Relaxed surfaces of YTi4N6 (Cmcm)

Miller indices refer to the conventional cell with roughly a = 3.0 Å, b = 10.0 Å, c = 15.5 Å. A slab's termination, or an adsorbate's site, needn't be the most stable one. Unless it was free, the lattice is the bulk crystal's, which may come from another functional.

A (130) slab (48 N, 32 Ti and 8 Y atoms), relaxed in r2SCAN:
88
Lattice="6.7231 0 0 0 15.4035 0 0 0 24.4322" pbc="T T F"
Y 1.182 3.851 7.709
N 3.451 3.851 7.676
N 5.965 2.372 8.047
N 5.965 5.33 8.047
Ti 3.934 2.112 8.333
Ti 3.934 5.59 8.333
N 2.018 1.321 8.536
N 2.018 6.381 8.536
Ti 6.588 0.796 8.821
Ti 6.588 6.905 8.821
N 4.694 0.039 8.955
N 4.694 7.663 8.955
Ti 2.634 8.257 9.264
N 0.674 8.868 9.321
N 0.674 14.237 9.321
Ti 2.634 14.848 9.264
Ti 5.368 9.675 9.626
Ti 5.368 13.43 9.626
N 3.417 10.004 9.664
N 6.024 11.553 9.746
N 3.417 13.102 9.664
Y 1.667 11.553 9.809
N 1.38 3.851 9.93
Y 5.827 3.851 9.945
N 3.922 2.453 10.267
N 3.922 5.248 10.267
Ti 1.862 2.098 10.452
Ti 1.862 5.603 10.452
N 6.65 1.346 10.72
N 6.65 6.356 10.72
Ti 4.649 0.799 10.915
Ti 4.649 6.903 10.915
N 2.647 0.032 11.11
N 2.647 7.67 11.11
Ti 0.67 8.481 11.332
Ti 0.67 14.624 11.332
N 5.396 9.04 11.474
N 5.396 14.065 11.474
Ti 3.424 9.792 11.751
Ti 3.424 13.313 11.751
N 1.404 10.139 11.888
N 1.404 12.966 11.888
Y 6.258 11.553 12.139
N 3.95 11.553 12.174
Y 3.765 3.851 12.293
N 6.073 3.851 12.258
N 1.896 2.438 12.545
N 1.896 5.264 12.545
Ti 6.6 2.09 12.681
Ti 6.6 5.611 12.681
N 4.628 1.339 12.958
N 4.628 6.363 12.958
Ti 2.63 0.779 13.1
Ti 2.63 6.922 13.1
N 0.653 7.733 13.322
N 0.653 15.372 13.322
Ti 5.374 8.501 13.517
Ti 5.374 14.605 13.517
N 3.373 9.048 13.712
N 3.373 14.058 13.712
Ti 1.438 9.8 13.98
Ti 1.438 13.305 13.98
N 6.102 10.155 14.165
N 6.102 12.95 14.165
N 1.92 11.553 14.502
Y 4.196 11.553 14.487
Y 1.633 3.851 14.623
N 4 3.851 14.686
Ti 4.655 1.973 14.806
N 6.606 2.302 14.769
N 6.606 5.4 14.769
Ti 4.655 5.729 14.806
N 2.626 1.167 15.112
N 2.626 6.535 15.112
Ti 0.666 0.556 15.168
Ti 0.666 7.146 15.168
N 5.329 7.741 15.477
N 5.329 15.364 15.477
Ti 3.436 8.498 15.612
Ti 3.436 14.607 15.612
N 1.282 9.023 15.896
N 1.282 14.082 15.896
Ti 6.089 9.814 16.099
Ti 6.089 13.291 16.099
N 4.059 10.073 16.385
N 4.059 13.032 16.385
Y 2.118 11.553 16.723
N 6.572 11.553 16.756

A (130) slab with H added as an adsorbate (1 H, 48 N, 32 Ti and 8 Y atoms), relaxed in r2SCAN with the first 56 atoms held:
89
Lattice="6.7231 0 0 0 15.4035 0 0 0 24.4322" pbc="T T F"
N 3.451 3.851 6.426
Y 1.182 3.851 6.459
N 5.965 2.372 6.797
N 5.965 5.33 6.797
Ti 3.934 2.112 7.083
Ti 3.934 5.59 7.083
N 2.018 1.321 7.286
N 2.018 6.381 7.286
Ti 6.588 0.796 7.571
Ti 6.588 6.905 7.571
N 4.694 0.039 7.705
N 4.694 7.663 7.705
Ti 2.634 8.257 8.014
Ti 2.634 14.848 8.014
N 0.674 8.868 8.071
N 0.674 14.237 8.071
Ti 5.368 9.675 8.376
N 3.417 10.004 8.414
N 3.417 13.102 8.414
Ti 5.368 13.43 8.376
N 6.024 11.553 8.496
Y 1.667 11.553 8.559
N 1.38 3.851 8.68
Y 5.827 3.851 8.695
N 3.922 2.453 9.017
N 3.922 5.248 9.017
Ti 1.862 2.098 9.202
Ti 1.862 5.603 9.202
N 6.65 1.346 9.47
N 6.65 6.356 9.47
Ti 4.649 0.799 9.665
Ti 4.649 6.903 9.665
N 2.647 0.032 9.86
N 2.647 7.67 9.86
Ti 0.67 8.481 10.082
Ti 0.67 14.624 10.082
N 5.396 9.04 10.224
N 5.396 14.065 10.224
Ti 3.424 9.792 10.501
Ti 3.424 13.313 10.501
N 1.404 10.139 10.638
N 1.404 12.966 10.638
N 3.95 11.553 10.924
Y 6.258 11.553 10.889
Y 3.765 3.851 11.043
N 6.073 3.851 11.008
N 1.896 2.438 11.295
N 1.896 5.264 11.295
Ti 6.6 2.09 11.431
Ti 6.6 5.611 11.431
N 4.628 1.339 11.708
N 4.628 6.363 11.708
Ti 2.63 0.779 11.85
Ti 2.63 6.922 11.85
N 0.653 7.733 12.072
N 0.653 15.372 12.072
Ti 5.355 8.468 12.243
Ti 5.355 14.637 12.243
N 3.368 9.053 12.463
N 3.368 14.052 12.463
Ti 1.441 9.795 12.714
Ti 1.441 13.31 12.714
N 6.094 10.14 12.935
N 6.094 12.965 12.935
Y 4.199 11.553 13.247
N 1.903 11.553 13.275
Y 1.628 3.851 13.368
N 3.998 3.851 13.438
N 6.602 2.301 13.532
N 6.602 5.401 13.532
Ti 4.641 1.977 13.562
Ti 4.641 5.724 13.562
Ti 0.686 0.581 13.912
N 2.637 1.165 13.878
N 2.637 6.537 13.878
Ti 0.686 7.121 13.912
N 5.353 7.777 14.256
N 5.353 15.329 14.256
Ti 3.394 8.513 14.365
Ti 3.394 14.592 14.365
N 1.287 9.017 14.645
N 1.287 14.088 14.645
Ti 6.069 9.656 14.781
Ti 6.069 13.449 14.781
N 4.054 10.074 15.153
N 4.054 13.032 15.153
Y 2.111 11.553 15.472
N 6.543 11.553 15.671
H 5.787 11.553 16.358

A (130) slab with H added as an adsorbate (1 H, 48 N, 32 Ti and 8 Y atoms, net moment 1 μB), relaxed in HSE06+D4 with the first 56 atoms held:
89
Lattice="6.7231 0 0 0 15.4035 0 0 0 24.4322" pbc="T T F"
N 3.451 3.851 6.426
Y 1.182 3.851 6.459
N 5.965 2.372 6.797
N 5.965 5.33 6.797
Ti 3.934 2.112 7.083
Ti 3.934 5.59 7.083
N 2.018 1.321 7.286
N 2.018 6.381 7.286
Ti 6.588 0.796 7.571
Ti 6.588 6.905 7.571
N 4.694 0.039 7.705
N 4.694 7.663 7.705
Ti 2.634 8.257 8.014
Ti 2.634 14.848 8.014
N 0.674 8.868 8.071
N 0.674 14.237 8.071
Ti 5.368 9.675 8.376
N 3.417 10.004 8.414
N 3.417 13.102 8.414
Ti 5.368 13.43 8.376
N 6.024 11.553 8.496
Y 1.667 11.553 8.559
N 1.38 3.851 8.68
Y 5.827 3.851 8.695
N 3.922 2.453 9.017
N 3.922 5.248 9.017
Ti 1.862 2.098 9.202
Ti 1.862 5.603 9.202
N 6.65 1.346 9.47
N 6.65 6.356 9.47
Ti 4.649 0.799 9.665
Ti 4.649 6.903 9.665
N 2.647 0.032 9.86
N 2.647 7.67 9.86
Ti 0.67 8.481 10.082
Ti 0.67 14.624 10.082
N 5.396 9.04 10.224
N 5.396 14.065 10.224
Ti 3.424 9.792 10.501
Ti 3.424 13.313 10.501
N 1.404 10.139 10.638
N 1.404 12.966 10.638
N 3.95 11.553 10.924
Y 6.258 11.553 10.889
Y 3.765 3.851 11.043
N 6.073 3.851 11.008
N 1.896 2.438 11.295
N 1.896 5.264 11.295
Ti 6.6 2.09 11.431
Ti 6.6 5.611 11.431
N 4.628 1.339 11.708
N 4.628 6.363 11.708
Ti 2.63 0.779 11.85
Ti 2.63 6.922 11.85
N 0.653 7.733 12.072
N 0.653 15.372 12.072
Ti 5.35 8.486 12.213
Ti 5.351 14.618 12.214
N 3.363 9.048 12.425
N 3.364 14.057 12.425
Ti 1.454 9.802 12.679
Ti 1.455 13.303 12.679
N 6.092 10.133 12.894
N 6.093 12.972 12.894
N 1.909 11.553 13.233
Y 4.201 11.552 13.214
Y 1.612 3.85 13.321
N 3.993 3.85 13.407
Ti 4.644 1.983 13.526
N 6.596 2.279 13.512
N 6.596 5.421 13.511
Ti 4.646 5.722 13.526
N 2.639 1.138 13.845
N 2.64 6.564 13.844
Ti 0.683 0.561 13.881
Ti 0.682 7.141 13.88
N 5.355 7.794 14.211
N 5.355 15.308 14.211
Ti 3.406 8.524 14.314
Ti 3.408 14.581 14.314
N 1.271 9.019 14.6
N 1.27 14.085 14.6
Ti 6.076 9.664 14.723
Ti 6.077 13.441 14.723
N 4.056 10.071 15.091
N 4.054 13.033 15.092
Y 2.107 11.553 15.411
N 6.535 11.553 15.584
H 5.777 11.553 16.267

A (130) slab (48 N, 32 Ti and 8 Y atoms), relaxed in HSE06+D4 with the first 56 atoms held:
88
Lattice="6.7231 0 0 0 15.4035 0 0 0 24.4322" pbc="T T F"
N 3.451 3.851 6.426
Y 1.182 3.851 6.459
N 5.965 2.372 6.797
N 5.965 5.33 6.797
Ti 3.934 2.112 7.083
Ti 3.934 5.59 7.083
N 2.018 1.321 7.286
N 2.018 6.381 7.286
Ti 6.588 0.796 7.571
Ti 6.588 6.905 7.571
N 4.694 0.039 7.705
N 4.694 7.663 7.705
Ti 2.634 8.257 8.014
Ti 2.634 14.848 8.014
N 0.674 8.868 8.071
N 0.674 14.237 8.071
Ti 5.368 9.675 8.376
N 3.417 10.004 8.414
N 3.417 13.102 8.414
Ti 5.368 13.43 8.376
N 6.024 11.553 8.496
Y 1.667 11.553 8.559
N 1.38 3.851 8.68
Y 5.827 3.851 8.695
N 3.922 2.453 9.017
N 3.922 5.248 9.017
Ti 1.862 2.098 9.202
Ti 1.862 5.603 9.202
N 6.65 1.346 9.47
N 6.65 6.356 9.47
Ti 4.649 0.799 9.665
Ti 4.649 6.903 9.665
N 2.647 0.032 9.86
N 2.647 7.67 9.86
Ti 0.67 8.481 10.082
Ti 0.67 14.624 10.082
N 5.396 9.04 10.224
N 5.396 14.065 10.224
Ti 3.424 9.792 10.501
Ti 3.424 13.313 10.501
N 1.404 10.139 10.638
N 1.404 12.966 10.638
N 3.95 11.553 10.924
Y 6.258 11.553 10.889
Y 3.765 3.851 11.043
N 6.073 3.851 11.008
N 1.896 2.438 11.295
N 1.896 5.264 11.295
Ti 6.6 2.09 11.431
Ti 6.6 5.611 11.431
N 4.628 1.339 11.708
N 4.628 6.363 11.708
Ti 2.63 0.779 11.85
Ti 2.63 6.922 11.85
N 0.653 7.733 12.072
N 0.653 15.372 12.072
Ti 5.377 8.51 12.227
Ti 5.377 14.595 12.227
N 3.364 9.043 12.425
N 3.364 14.062 12.425
Ti 1.441 9.807 12.696
Ti 1.441 13.298 12.696
N 6.106 10.153 12.873
N 6.106 12.952 12.873
N 1.922 11.553 13.204
Y 4.194 11.553 13.197
Y 1.617 3.851 13.325
N 3.994 3.851 13.408
Ti 4.663 1.979 13.521
N 6.604 2.28 13.496
N 6.604 5.422 13.496
Ti 4.663 5.723 13.521
N 2.626 1.132 13.83
N 2.626 6.57 13.83
Ti 0.656 0.529 13.889
Ti 0.656 7.172 13.889
N 5.335 7.754 14.193
N 5.335 15.351 14.193
Ti 3.466 8.499 14.306
Ti 3.466 14.607 14.306
N 1.264 9.041 14.587
N 1.264 14.064 14.587
Ti 6.088 9.826 14.787
Ti 6.088 13.279 14.787
N 4.058 10.073 15.065
N 4.058 13.032 15.065
Y 2.111 11.553 15.403
N 6.567 11.553 15.431
